Relaxed structures: Nb6PtAg

In Nb6PtAg, every Nb atom was replaced by Ti, Ta or W. Each began in the structure of Nb6PtAg, and the atoms and the lattice relaxed within its symmetry.

Nb6PtAg (Pm-3), relaxed in optB88-vdW (VASP):
{"group": "Pm-3", "cell": {"a": 5.225}, "sites": [["Ag", "1b", 0.5, 0.5, 0.5], ["Nb", "6f", 0, 0.5, 0.2458], ["Pt", "1a", 0, 0, 0]]}

Nb6PtAg (Pm-3), relaxed in r2SCAN+rVV10 (VASP):
{"group": "Pm-3", "cell": {"a": 5.207}, "sites": [["Ag", "1b", 0.5, 0.5, 0.5], ["Nb", "6f", 0, 0.5, 0.246], ["Pt", "1a", 0, 0, 0]]}

Nb6PtAg (Pm-3), relaxed in mBEEF (VASP):
{"group": "Pm-3", "cell": {"a": 5.154}, "sites": [["Ag", "1b", 0.5, 0.5, 0.5], ["Nb", "6f", 0, 0.5, 0.2448], ["Pt", "1a", 0, 0, 0]]}

Ti6PtAg (Pm-3), relaxed in PBEsol (our DFT code):
{"group": "Pm-3", "cell": {"a": 5.022}, "sites": [["Ag", "1b", 0.5, 0.5, 0.5], ["Pt", "1a", 0, 0, 0], ["Ti", "6f", 0, 0.5, 0.2451]]}

Ti6PtAg (Pm-3), relaxed in optB88-vdW (VASP):
{"group": "Pm-3", "cell": {"a": 5.068}, "sites": [["Ag", "1b", 0.5, 0.5, 0.5], ["Pt", "1a", 0, 0, 0], ["Ti", "6f", 0, 0.5, 0.2451]]}

Ti6PtAg (Pm-3), relaxed in r2SCAN+rVV10 (VASP):
{"group": "Pm-3", "cell": {"a": 5.055}, "sites": [["Ag", "1b", 0.5, 0.5, 0.5], ["Pt", "1a", 0, 0, 0], ["Ti", "6f", 0, 0.5, 0.2447]]}

Ti6PtAg (Pm-3), relaxed in mBEEF (VASP):
{"group": "Pm-3", "cell": {"a": 5.046}, "sites": [["Ag", "1b", 0.5, 0.5, 0.5], ["Pt", "1a", 0, 0, 0], ["Ti", "6f", 0, 0.5, 0.2458]]}

Ta6PtAg (Pm-3), relaxed in PBEsol (our DFT code):
{"group": "Pm-3", "cell": {"a": 5.155}, "sites": [["Ag", "1b", 0.5, 0.5, 0.5], ["Pt", "1a", 0, 0, 0], ["Ta", "6f", 0, 0.5, 0.2472]]}

Ta6PtAg (Pm-3), relaxed in optB88-vdW (VASP):
{"group": "Pm-3", "cell": {"a": 5.21}, "sites": [["Ag", "1b", 0.5, 0.5, 0.5], ["Pt", "1a", 0, 0, 0], ["Ta", "6f", 0, 0.5, 0.2474]]}

Ta6PtAg (Pm-3), relaxed in r2SCAN+rVV10 (VASP):
{"group": "Pm-3", "cell": {"a": 5.181}, "sites": [["Ag", "1b", 0.5, 0.5, 0.5], ["Pt", "1a", 0, 0, 0], ["Ta", "6f", 0, 0.5, 0.2476]]}

Ta6PtAg (Pm-3), relaxed in mBEEF (VASP):
{"group": "Pm-3", "cell": {"a": 5.129}, "sites": [["Ag", "1b", 0.5, 0.5, 0.5], ["Pt", "1a", 0, 0, 0], ["Ta", "6f", 0, 0.5, 0.2467]]}

W6PtAg (Pm-3), relaxed in r2SCAN (our DFT code):
{"group": "Pm-3", "cell": {"a": 5.02}, "sites": [["Ag", "1b", 0.5, 0.5, 0.5], ["Pt", "1a", 0, 0, 0], ["W", "6f", 0, 0.5, 0.2484]]}

W6PtAg (Pm-3), relaxed in optB88-vdW (VASP):
{"group": "Pm-3", "cell": {"a": 5.039}, "sites": [["Ag", "1b", 0.5, 0.5, 0.5], ["Pt", "1a", 0, 0, 0], ["W", "6f", 0, 0.5, 0.2486]]}

W6PtAg (Pm-3), relaxed in r2SCAN+rVV10 (VASP):
{"group": "Pm-3", "cell": {"a": 4.995}, "sites": [["Ag", "1b", 0.5, 0.5, 0.5], ["Pt", "1a", 0, 0, 0], ["W", "6f", 0, 0.5, 0.2482]]}

W6PtAg (Pm-3), relaxed in mBEEF (VASP):
{"group": "Pm-3", "cell": {"a": 4.972}, "sites": [["Ag", "1b", 0.5, 0.5, 0.5], ["Pt", "1a", 0, 0, 0], ["W", "6f", 0, 0.5, 0.2483]]}

W6PtAg (Pm-3), held on the lattice of Nb6PtAg, relaxed in r2SCAN (our DFT code):
{"group": "Pm-3", "cell": {"a": 5.195}, "sites": [["Ag", "1b", 0.5, 0.5, 0.5], ["Pt", "1a", 0, 0, 0], ["W", "6f", 0, 0.5, 0.2452]]}

W6PtAg (Pm-3), held on the lattice of Nb6PtAg, relaxed in PBEsol (our DFT code):
{"group": "Pm-3", "cell": {"a": 5.154}, "sites": [["Ag", "1b", 0.5, 0.5, 0.5], ["Pt", "1a", 0, 0, 0], ["W", "6f", 0, 0.5, 0.247]]}

W6PtAg (Pm-3), held on the lattice of Nb6PtAg, relaxed in optB88-vdW (VASP):
{"group": "Pm-3", "cell": {"a": 5.225}, "sites": [["Ag", "1b", 0.5, 0.5, 0.5], ["Pt", "1a", 0, 0, 0], ["W", "6f", 0, 0.5, 0.2446]]}

W6PtAg (Pm-3), held on the lattice of Nb6PtAg, relaxed in r2SCAN+rVV10 (VASP):
{"group": "Pm-3", "cell": {"a": 5.207}, "sites": [["Ag", "1b", 0.5, 0.5, 0.5], ["Pt", "1a", 0, 0, 0], ["W", "6f", 0, 0.5, 0.2431]]}

W6PtAg (Pm-3), held on the lattice of Nb6PtAg, relaxed in mBEEF (VASP):
{"group": "Pm-3", "cell": {"a": 5.154}, "sites": [["Ag", "1b", 0.5, 0.5, 0.5], ["Pt", "1a", 0, 0, 0], ["W", "6f", 0, 0.5, 0.2455]]}
